Relaxed structures from a DFT study of Hg on C's site in C (Fd-3m)

They can include metastable forms and reference structures, such as a clean host or a free molecule. Learned potentials proposed many of the starting structures, and made any amorphous part.

A periodic cell (C255Hg, charge -1, net moment 1 μB), relaxed in DD-r2SCAN (17.3% exact exchange):
256
Lattice="-7.0916 7.0916 7.0916 7.0916 -7.0916 7.0916 7.0916 7.0916 -7.0916" pbc="T T T"
C 6.201 6.204 -6.2
C 7.082 5.325 -5.318
C 5.316 7.092 -5.315
C 6.2 4.433 -4.432
C 9.694 4.487 -4.432
C 4.431 6.206 -4.43
C 10.569 3.608 -3.58
C 8.832 5.349 -3.551
C 3.547 3.546 -3.544
C 7.086 3.547 -3.548
C 5.317 5.319 -3.546
C 3.551 7.098 -3.544
C 2.665 2.661 -2.655
C 9.735 2.665 -2.666
C 4.433 4.431 -2.661
C 7.969 4.437 -2.664
C 2.671 6.218 -2.66
C 6.202 6.206 -2.662
C 4.434 7.98 -2.661
C 3.548 1.774 -1.772
C 5.319 3.537 -1.781
C 8.859 3.546 -1.775
C 1.794 3.555 -1.759
C 3.551 5.322 -1.774
C 7.089 5.314 -1.78
C 1.775 7.098 -1.774
C 5.318 7.091 -1.776
C 3.544 8.865 -1.776
C 10.595 1.758 -1.731
C 2.665 0.889 -0.881
C 6.202 0.887 -0.886
C 4.434 2.657 -0.887
C 7.972 2.656 -0.885
C 2.67 4.437 -0.88
C 6.203 4.415 -0.903
C 0.89 6.217 -0.88
C 4.434 6.201 -0.893
C 7.982 6.199 -0.898
C 2.654 7.981 -0.893
C 6.206 7.974 -0.893
C 4.427 9.753 -0.893
C 2.652 11.529 -0.898
C 9.711 0.886 -0.847
C 0.94 2.659 -0.83
C -0.001 0.002 0.005
C 3.546 0.006 -0.003
C 7.085 0 0.004
C 10.628 -0.008 0.018
C 1.802 1.778 0.031
C 5.318 1.772 0
C 8.844 1.77 0.02
C 3.552 3.544 0.005
C 7.091 3.538 -0.005
C 0.012 3.558 0.026
C 1.777 5.324 0.006
C 5.323 5.288 -0.03
C 8.868 5.313 -0.004
C -0.003 7.099 0.005
C 3.546 7.093 -0.004
C 7.1 7.078 -0.021
C 1.741 8.87 -0.03
C 5.315 8.862 -0.007
C 3.531 10.647 -0.021
C 1.766 12.415 -0.004
C 6.204 6.149 0.833
C 2.602 9.751 0.833
C 2.652 -0.874 0.882
C 6.2 -0.883 0.885
C 9.745 -0.892 0.896
C 0.89 0.891 0.894
C 4.433 0.888 0.888
C 7.966 0.886 0.898
C 11.521 0.885 0.894
C -0.883 2.664 0.897
C 2.675 2.658 0.904
C 6.204 2.656 0.886
C 9.749 2.656 0.892
C 0.892 4.439 0.901
C 4.436 4.425 0.882
C 7.984 4.418 0.88
C -0.889 6.222 0.904
C 2.661 6.208 0.889
C 0.878 7.983 0.882
C 4.431 7.978 0.874
C 0.871 11.531 0.88
C 5.353 7.024 1.712
C 3.477 8.899 1.712
C 3.531 -1.751 1.764
C 7.086 -1.773 1.778
C 10.636 -1.777 1.779
C 1.767 0.007 1.775
C 5.316 0.002 1.774
C 8.859 0 1.779
C 0 1.775 1.778
C 3.553 1.774 1.782
C 7.086 1.771 1.778
C 10.637 1.771 1.776
C -1.772 3.547 1.778
C 1.778 3.546 1.782
C 5.32 3.541 1.773
C 8.869 3.538 1.773
C -0.001 5.325 1.782
C 3.547 5.314 1.774
C 7.103 5.293 1.761
C -1.773 7.1 1.782
C 1.767 7.094 1.774
C -0.006 8.867 1.773
C -1.776 10.633 1.778
C 1.746 10.65 1.761
C 6.417 7.726 2.447
C 4.179 9.964 2.447
C 6.197 -2.651 2.667
C 9.753 -2.658 2.664
C 0.868 -0.869 2.661
C 4.427 -0.879 2.658
C 7.979 -0.883 2.664
C -0.891 0.89 2.662
C 2.659 0.889 2.662
C 6.202 0.887 2.662
C 9.75 0.887 2.662
C -2.657 2.656 2.662
C 0.886 2.659 2.663
C 4.435 2.657 2.663
C 7.978 2.656 2.66
C -0.888 4.433 2.663
C 2.657 4.427 2.663
C 6.209 4.422 2.655
C 8.031 6.149 2.66
C -2.658 6.206 2.662
C 0.88 6.204 2.663
C 4.438 6.19 2.654
C -0.89 7.982 2.663
C 2.643 7.985 2.654
C -2.66 9.749 2.662
C 0.875 9.756 2.655
C 5.315 -1.766 3.549
C -0.01 0.008 3.545
C 3.544 0.004 3.546
C 7.09 0.002 3.548
C -1.774 1.773 3.547
C 1.772 1.774 3.547
C 5.318 1.773 3.546
C 8.863 1.772 3.546
C -3.539 3.537 3.545
C -0.006 3.541 3.549
C 3.545 3.543 3.548
C 7.091 3.541 3.544
C -1.773 5.319 3.547
C 1.752 5.299 3.549
C 5.32 5.309 3.544
C 8.894 5.288 3.541
C 7.152 7.024 3.511
C -3.543 7.091 3.546
C -0.004 7.092 3.548
C -1.774 8.865 3.546
C 1.762 8.867 3.544
C 7.139 -3.497 3.587
C 8.887 -1.75 3.552
C 3.503 7.05 3.561
C 4.431 -2.646 4.433
C 8.021 -2.615 4.438
C 2.654 -0.879 4.43
C 6.206 -0.879 4.437
C 0.884 0.888 4.431
C 4.433 0.888 4.43
C 7.976 0.888 4.431
C -0.889 2.658 4.432
C 2.659 2.658 4.433
C 6.201 2.657 4.429
C 9.75 2.657 4.43
C -2.659 4.431 4.431
C 0.875 4.422 4.433
C 4.43 4.425 4.434
C 7.981 4.425 4.428
C -4.426 6.201 4.43
C -0.889 6.206 4.433
C 2.619 6.166 4.434
C 6.21 6.19 4.426
C -2.659 7.98 4.43
C 0.878 7.977 4.434
C -0.89 9.748 4.429
C 4.225 7.772 4.638
C 6.417 -4.219 4.684
C 3.546 -1.768 5.318
C 7.1 -1.751 5.333
C 1.775 0.001 5.313
C 5.318 0.004 5.32
C -0.001 1.772 5.317
C 3.551 1.772 5.313
C 7.082 1.774 5.311
C -1.775 3.546 5.317
C 1.768 3.541 5.319
C 5.316 3.543 5.319
C 8.858 3.544 5.312
C -3.546 5.322 5.313
C -0.006 5.315 5.319
C 3.537 5.301 5.327
C 7.09 5.314 5.317
C -5.315 7.093 5.318
C -1.775 7.098 5.313
C 1.754 7.084 5.327
C -0.004 8.863 5.319
C 7.152 -5.284 5.387
C 5.353 -3.484 5.387
C 5.303 7.05 5.36
C 6.209 -6.198 6.221
C 4.438 -4.427 6.221
C 2.661 -2.661 6.203
C 4.434 -0.879 6.21
C 2.671 0.888 6.193
C 6.202 0.889 6.205
C 0.887 2.656 6.202
C 4.431 2.658 6.205
C 7.96 2.658 6.188
C -0.891 4.434 6.202
C 2.653 4.423 6.211
C 6.201 4.427 6.206
C -2.659 6.218 6.193
C 0.876 6.2 6.211
C 4.43 6.166 6.244
C 6.204 -2.605 6.262
C 5.32 -5.317 7.102
C 3.547 -3.546 7.097
C 5.323 -1.742 7.123
C 3.551 0.001 7.088
C 1.795 1.767 7.069
C 5.317 1.774 7.092
C -0.005 3.542 7.092
C 3.544 3.541 7.096
C 7.082 3.546 7.086
C -1.78 5.342 7.069
C 1.767 5.314 7.097
C 5.314 5.299 7.111
C 0.929 0.881 7.935
C -2.666 4.476 7.935
C 4.436 -2.655 7.986
C 2.67 -0.893 7.973
C 4.433 0.888 7.98
C -0.894 2.652 7.971
C 2.662 2.656 7.977
C 6.2 2.659 7.978
C 0.88 4.427 7.984
C 4.431 4.422 7.989
C 0.047 1.732 8.817
C -1.815 3.594 8.817
C 3.552 -1.778 8.867
C 1.794 -0.014 8.856
C 3.547 1.772 8.865
C 1.772 3.542 8.869
C 2.665 0.882 9.749
C 2.675 -2.677 9.753
C 0.893 2.653 9.758
Hg -1.742 1.805 10.606
C 1.779 1.77 10.64
C 0.899 0.886 11.525
C 0.883 -0.883 13.294

A periodic cell (C255Hg, net moment 2 μB), relaxed in r2SCAN:
256
Lattice="-7.1201 7.1201 7.1201 7.1201 -7.1201 7.1201 7.1201 7.1201 -7.1201" pbc="T T T"
C 7.097 5.365 -5.345
C 5.34 5.335 -3.566
C 5.34 8.899 -3.564
C 2.672 2.67 -2.67
C 9.791 2.662 -2.652
C 4.45 4.439 -2.681
C 8.014 4.446 -2.674
C 6.236 6.224 -2.681
C 4.452 8.008 -2.679
C 3.56 1.781 -1.781
C 7.097 1.774 -1.755
C 10.68 1.776 -1.766
C 1.785 3.56 -1.776
C 5.34 3.554 -1.784
C 8.901 3.558 -1.775
C 3.563 5.32 -1.8
C 7.125 5.335 -1.785
C 5.349 7.111 -1.8
C 3.56 8.904 -1.793
C 2.67 0.895 -0.891
C 6.217 0.891 -0.876
C 9.786 0.884 -0.878
C 0.901 2.67 -0.878
C 4.449 2.668 -0.89
C 8.007 2.666 -0.883
C 2.673 4.445 -0.891
C 6.235 4.439 -0.896
C 0.894 6.234 -0.886
C 4.455 6.188 -0.932
C 2.671 8.017 -0.907
C 1.734 8.938 -0.061
C 3.558 0.006 -0.002
C 7.115 0 0.008
C 10.678 -0.003 0.007
C 1.784 1.782 0.005
C 5.333 1.779 0.006
C 8.899 1.778 0.005
C 0.003 3.559 0.006
C 3.561 3.556 0
C 7.123 3.554 0.001
C 1.781 5.335 0.003
C 5.349 5.319 -0.009
C 0.001 7.123 0.003
C 3.58 7.074 -0.046
C 2.477 10.041 0.639
C 4.668 7.8 0.68
C 2.666 -0.878 0.884
C 6.231 -0.883 0.893
C 9.79 -0.892 0.895
C 13.337 -0.877 0.891
C 0.889 0.893 0.891
C 4.447 0.893 0.892
C 8.009 0.89 0.894
C 11.567 0.892 0.893
C -0.891 2.669 0.893
C 2.671 2.668 0.892
C 6.229 2.667 0.891
C 9.791 2.668 0.892
C 0.887 4.444 0.895
C 4.452 4.441 0.889
C 8.021 4.438 0.89
C -0.893 6.228 0.894
C 2.671 6.212 0.898
C 6.271 6.186 0.886
C 0.884 8.016 0.896
C 0.845 11.62 0.883
C 1.734 10.742 1.742
C 3.56 -1.767 1.777
C 7.14 -1.759 1.784
C 10.68 -1.781 1.782
C 1.779 0.005 1.778
C 5.34 0.005 1.781
C 8.905 0.005 1.782
C 12.453 0.006 1.779
C -0.001 1.78 1.78
C 3.559 1.78 1.78
C 7.119 1.78 1.78
C 10.679 1.78 1.78
C 1.779 3.555 1.782
C 5.34 3.555 1.779
C 8.905 3.555 1.778
C -0.023 5.315 1.786
C 3.56 5.327 1.784
C 7.139 5.319 1.777
C -1.782 7.12 1.781
C 1.733 7.058 1.819
C 5.383 7.072 1.763
C -0.005 8.9 1.78
Hg 3.492 8.9 1.781
C 2.671 -2.652 2.663
C 9.792 -2.671 2.671
C 6.271 -2.626 2.674
C 0.887 -0.884 2.666
C 4.452 -0.881 2.672
C 8.021 -0.878 2.671
C 11.569 -0.89 2.668
C -0.891 0.891 2.668
C 2.671 0.892 2.668
C 6.229 0.893 2.669
C 9.791 0.892 2.668
C 0.889 2.667 2.67
C 4.447 2.667 2.668
C 8.009 2.67 2.667
C 11.567 2.668 2.667
C -0.904 4.436 2.669
C 2.666 4.438 2.676
C 6.231 4.443 2.668
C 0.845 6.18 2.678
C 4.445 6.208 2.679
C -0.895 8.007 2.674
C 0.884 9.784 2.665
C -0.893 11.572 2.666
C 2.477 7.759 2.922
C 7.138 -3.55 3.57
C 3.58 -3.514 3.606
C 1.781 -1.776 3.558
C 5.349 -1.759 3.569
C 8.905 -1.776 3.56
C 0.003 0.001 3.554
C 3.561 0.004 3.561
C 7.123 0.006 3.56
C 10.681 0 3.557
C 1.784 1.778 3.556
C 5.333 1.781 3.554
C 8.899 1.782 3.555
C -0.005 3.552 3.56
C 3.558 3.553 3.563
C 7.115 3.56 3.553
C -1.786 5.337 3.557
C 1.77 5.312 3.578
C 5.339 5.332 3.562
C 3.53 7.039 3.642
C -0.02 7.108 3.572
C -1.782 8.899 3.56
C 1.733 8.862 3.622
C 0.001 10.677 3.557
C 9.793 -0.892 4.445
C 0.901 0.89 4.439
C 8.007 0.894 4.444
C -0.889 2.667 4.443
C 6.217 2.669 4.437
C 9.786 2.676 4.438
C -2.674 4.457 4.44
C 8.003 4.458 4.435
C 6.226 6.231 4.449
C -2.672 8.013 4.448
C 6.271 -4.446 4.494
C 8.02 -2.664 4.456
C 4.455 -2.628 4.492
C 2.673 -0.885 4.452
C 6.236 -0.879 4.456
C 4.449 0.892 4.451
C 2.67 2.665 4.452
C 0.883 4.435 4.459
C 4.446 4.439 4.457
C -0.902 6.224 4.456
C 2.67 6.165 4.515
C 0.845 8.002 4.501
C 4.445 8.002 4.472
C -0.893 9.786 4.452
C 7.125 -1.775 5.345
C 1.785 0 5.337
C 5.34 0.006 5.345
C 8.901 0.002 5.336
C 0.019 1.777 5.319
C 3.56 1.779 5.342
C 7.097 1.785 5.315
C -1.781 3.562 5.332
C 1.779 3.55 5.348
C 5.334 3.557 5.337
C 8.89 3.577 5.312
C -0.005 5.334 5.346
C 7.115 5.346 5.335
C -3.565 5.376 5.304
C -1.786 7.123 5.343
C 5.339 7.118 5.349
C 7.139 -5.337 5.361
C 5.349 -3.551 5.361
C 3.563 -1.76 5.361
C 3.555 5.304 5.376
C 1.77 7.103 5.369
C 6.231 -6.227 6.237
C 4.452 -4.448 6.24
C 2.673 -2.668 6.236
C 6.235 -2.664 6.242
C 0.9 -0.896 6.224
C 4.45 -0.879 6.242
C -0.849 0.886 6.187
C 2.672 0.89 6.231
C 6.227 0.894 6.229
C -2.675 2.678 6.208
C 0.893 2.665 6.23
C 4.448 2.667 6.232
C 7.965 2.678 6.18
C -0.894 4.449 6.232
C -4.45 4.515 6.165
C 6.219 4.456 6.225
C -2.674 6.241 6.223
C 0.883 6.222 6.246
C 4.446 6.223 6.241
C 2.67 4.429 6.251
C -3.59 3.641 7.039
C 7.115 -7.113 7.121
C 5.34 -5.339 7.125
C 3.561 -3.56 7.124
C 1.785 -1.784 7.121
C 5.34 -1.776 7.126
C 0.018 -0.01 7.111
C 3.561 0.005 7.125
C -1.736 1.763 7.072
C 1.782 1.778 7.121
C 5.338 1.781 7.121
C 3.558 3.55 7.131
C 0.001 3.559 7.121
C 7.1 3.572 7.108
C -1.781 5.349 7.119
C 1.779 5.333 7.13
C 5.334 5.343 7.123
C -5.35 5.368 7.103
C 4.449 -2.67 8.012
C 2.672 -0.889 8.01
C 0.896 0.887 8.007
C 4.449 0.892 8.012
C -0.879 2.668 8.012
C 2.671 2.665 8.015
C 6.225 2.673 8.007
C 4.448 4.448 8.013
C -2.675 4.472 8.002
C 0.893 4.451 8.015
C 5.333 -3.566 8.901
C 3.56 -1.779 8.899
C 1.782 0.001 8.898
C 0.007 1.78 8.9
C 3.56 1.78 8.9
C -1.736 3.608 8.917
C 1.782 3.559 8.903
C 5.338 3.56 8.9
C 2.67 -2.668 9.786
C 0.893 -0.891 9.785
C 4.448 -0.888 9.787
C -0.879 0.892 9.789
C 2.671 0.894 9.786
C 0.896 2.673 9.793
C 4.449 2.668 9.788
C -2.452 2.88 10
C 3.558 -3.558 10.674
C 1.779 -1.773 10.671
C 0.001 0.001 10.679
C 3.558 0.01 10.67
C -1.737 1.797 10.728
C 1.782 1.782 10.68
C 3.561 3.555 10.675
C 2.67 -0.869 11.55
C 0.893 0.895 11.571
C 1.779 0.01 12.453
C 0.883 -0.875 13.342

A periodic cell (C255Hg, charge -1, net moment 1 μB), relaxed in r2SCAN:
256
Lattice="-7.1201 7.1201 7.1201 7.1201 -7.1201 7.1201 7.1201 7.1201 -7.1201" pbc="T T T"
C 6.226 6.229 -6.225
C 7.11 5.346 -5.34
C 5.337 7.121 -5.337
C 6.225 4.451 -4.45
C 9.733 4.504 -4.449
C 4.449 6.231 -4.448
C 3.561 3.56 -3.558
C 7.114 3.561 -3.562
C 10.612 3.621 -3.596
C 5.338 5.34 -3.56
C 8.868 5.37 -3.565
C 3.565 7.126 -3.558
C 2.676 2.672 -2.665
C 9.773 2.675 -2.676
C 4.451 4.449 -2.671
C 8.001 4.455 -2.674
C 2.682 6.243 -2.671
C 6.227 6.231 -2.672
C 4.451 8.012 -2.672
C 3.563 1.781 -1.779
C 1.801 3.569 -1.766
C 5.341 3.551 -1.788
C 8.894 3.56 -1.782
C 3.565 5.344 -1.781
C 7.117 5.335 -1.787
C 1.783 7.126 -1.781
C 5.34 7.119 -1.783
C 3.558 8.901 -1.783
C 10.638 1.763 -1.738
C 2.676 0.893 -0.885
C 6.227 0.89 -0.89
C 9.75 0.889 -0.85
C 4.452 2.668 -0.89
C 8.004 2.667 -0.889
C 6.227 4.433 -0.907
C 2.681 4.455 -0.883
C 0.894 6.242 -0.883
C 4.452 6.226 -0.897
C 8.014 6.224 -0.902
C 2.664 8.013 -0.897
C 6.231 8.006 -0.897
C 4.445 9.792 -0.897
C 2.663 11.575 -0.902
C 0.943 2.67 -0.833
C -0.002 0.003 0.005
C 3.56 0.006 -0.003
C 7.113 0 0.005
C 10.671 -0.008 0.018
C 1.809 1.786 0.031
C 5.339 1.779 0
C 8.879 1.777 0.02
C 0.012 3.573 0.027
C 3.566 3.559 0.006
C 7.119 3.552 -0.005
C 1.784 5.345 0.006
C 5.345 5.309 -0.03
C 8.904 5.334 -0.005
C -0.003 7.128 0.006
C 3.56 7.121 -0.004
C 7.128 7.106 -0.022
C 1.748 8.906 -0.03
C 5.336 8.898 -0.007
C 3.545 10.689 -0.022
C 1.773 12.465 -0.005
C 6.229 6.174 0.836
C 2.613 9.79 0.836
C 2.663 -0.878 0.885
C 6.225 -0.886 0.889
C 9.784 -0.895 0.9
C 0.893 0.895 0.898
C 4.451 0.892 0.892
C 7.998 0.89 0.901
C 11.567 0.888 0.898
C -0.887 2.675 0.901
C 2.686 2.669 0.908
C 6.229 2.666 0.89
C 9.788 2.667 0.895
C 4.454 4.442 0.886
C 8.016 4.436 0.884
C 0.895 4.457 0.905
C -0.893 6.247 0.908
C 2.672 6.233 0.893
C 0.881 8.015 0.886
C 4.449 8.01 0.877
C 0.875 11.577 0.884
C 5.375 7.053 1.72
C 3.492 8.936 1.72
C 3.545 -1.758 1.771
C 7.115 -1.78 1.785
C 10.679 -1.784 1.786
C 1.774 0.008 1.782
C 5.338 0.002 1.781
C 8.895 0 1.786
C 0 1.782 1.785
C 3.567 1.782 1.789
C 7.114 1.778 1.785
C 10.679 1.778 1.783
C -1.779 3.561 1.785
C 1.785 3.56 1.789
C 5.341 3.555 1.78
C 8.905 3.551 1.78
C -0.001 5.346 1.789
C 3.561 5.336 1.781
C 7.132 5.314 1.768
C -1.78 7.129 1.789
C 1.774 7.123 1.781
C -0.006 8.902 1.78
C -1.784 10.675 1.785
C 1.752 10.693 1.768
C 6.444 7.758 2.456
C 4.196 10.005 2.456
C 6.222 -2.661 2.677
C 9.793 -2.668 2.674
C 0.871 -0.873 2.672
C 4.445 -0.883 2.668
C 8.011 -0.886 2.674
C -0.894 0.894 2.673
C 2.669 0.893 2.673
C 6.227 0.891 2.672
C 9.789 0.89 2.672
C -2.667 2.667 2.673
C 0.889 2.67 2.674
C 4.453 2.668 2.674
C 8.01 2.666 2.67
C 2.668 4.445 2.674
C 6.234 4.44 2.666
C -0.891 4.451 2.674
C -2.668 6.231 2.673
C 0.884 6.229 2.674
C 4.456 6.214 2.665
C 8.063 6.174 2.671
C -0.894 8.014 2.674
C 2.653 8.017 2.665
C -2.67 9.788 2.672
C 0.879 9.795 2.666
C 7.18 7.053 3.524
C 7.167 -3.512 3.602
C 5.336 -1.773 3.563
C 8.922 -1.757 3.567
C -0.01 0.008 3.559
C 3.558 0.004 3.56
C 7.119 0.002 3.562
C -1.781 1.78 3.561
C 1.779 1.781 3.562
C 5.339 1.78 3.56
C 8.899 1.779 3.56
C -3.553 3.551 3.559
C -0.006 3.555 3.563
C 3.559 3.557 3.562
C 7.12 3.555 3.558
C -1.781 5.34 3.562
C 1.759 5.321 3.564
C 5.341 5.33 3.559
C 8.929 5.309 3.555
C -3.558 7.119 3.56
C -0.004 7.121 3.562
C 3.517 7.079 3.577
C -1.781 8.9 3.56
C 1.769 8.902 3.559
C 2.664 -0.883 4.447
C 0.888 0.892 4.449
C 4.451 0.892 4.448
C 8.008 0.892 4.449
C -0.893 2.668 4.45
C 6.226 2.668 4.447
C 9.79 2.668 4.448
C -2.669 4.449 4.449
C 8.013 4.442 4.446
C -4.444 6.226 4.447
C 6.234 6.215 4.444
C -2.669 8.012 4.448
C -0.894 9.787 4.447
C 4.449 -2.656 4.451
C 8.053 -2.626 4.456
C 6.231 -0.882 4.455
C 2.669 2.668 4.45
C 0.878 4.439 4.451
C 4.447 4.443 4.452
C -0.893 6.231 4.45
C 2.629 6.191 4.452
C 0.882 8.009 4.452
C 6.444 -4.235 4.703
C 4.243 7.805 4.656
C 3.56 -1.775 5.339
C 1.783 0.001 5.334
C 5.34 0.004 5.341
C -0.001 1.779 5.338
C 3.565 1.779 5.334
C 7.11 1.782 5.332
C -1.783 3.56 5.338
C 1.775 3.555 5.341
C 5.337 3.557 5.34
C 8.894 3.559 5.333
C -3.56 5.344 5.334
C -0.007 5.336 5.341
C 3.551 5.322 5.349
C 7.118 5.336 5.338
C -5.337 7.121 5.339
C -1.783 7.126 5.334
C 1.761 7.112 5.349
C -0.004 8.898 5.34
C 7.18 -5.304 5.407
C 5.375 -3.499 5.407
C 7.128 -1.757 5.355
C 5.322 7.079 5.381
C 6.234 -6.223 6.246
C 4.456 -4.445 6.246
C 2.672 -2.672 6.227
C 4.452 -0.883 6.235
C 2.682 0.891 6.218
C 6.227 0.893 6.23
C 0.89 2.666 6.227
C 4.449 2.668 6.23
C 7.992 2.669 6.213
C 2.664 4.44 6.236
C 6.226 4.445 6.231
C -0.895 4.452 6.227
C -2.67 6.243 6.218
C 0.879 6.225 6.236
C 6.229 -2.616 6.287
C 4.448 6.191 6.27
C 5.341 -5.338 7.13
C 3.561 -3.561 7.125
C 3.565 0.001 7.117
C 1.802 1.774 7.097
C 5.338 1.781 7.12
C -0.005 3.556 7.121
C 3.559 3.555 7.125
C 7.11 3.56 7.115
C 1.773 5.335 7.126
C 5.335 5.321 7.14
C -1.787 5.363 7.098
C 5.345 -1.75 7.151
C 4.454 -2.666 8.018
C 2.681 -0.896 8.005
C 0.933 0.885 7.966
C 4.451 0.892 8.012
C -0.898 2.663 8.002
C 2.673 2.666 8.009
C 6.225 2.67 8.01
C 0.884 4.445 8.016
C 4.449 4.439 8.021
C -2.676 4.494 7.967
C 3.566 -1.785 8.902
C 1.801 -0.014 8.891
C 0.047 1.739 8.852
C 3.561 1.779 8.901
C -1.823 3.608 8.853
C 1.779 3.556 8.905
C 2.686 -2.687 9.792
C 2.676 0.886 9.788
C 0.898 2.663 9.797
Hg -1.749 1.812 10.649
C 1.786 1.778 10.683
C 0.903 0.89 11.571
C 0.887 -0.887 13.347
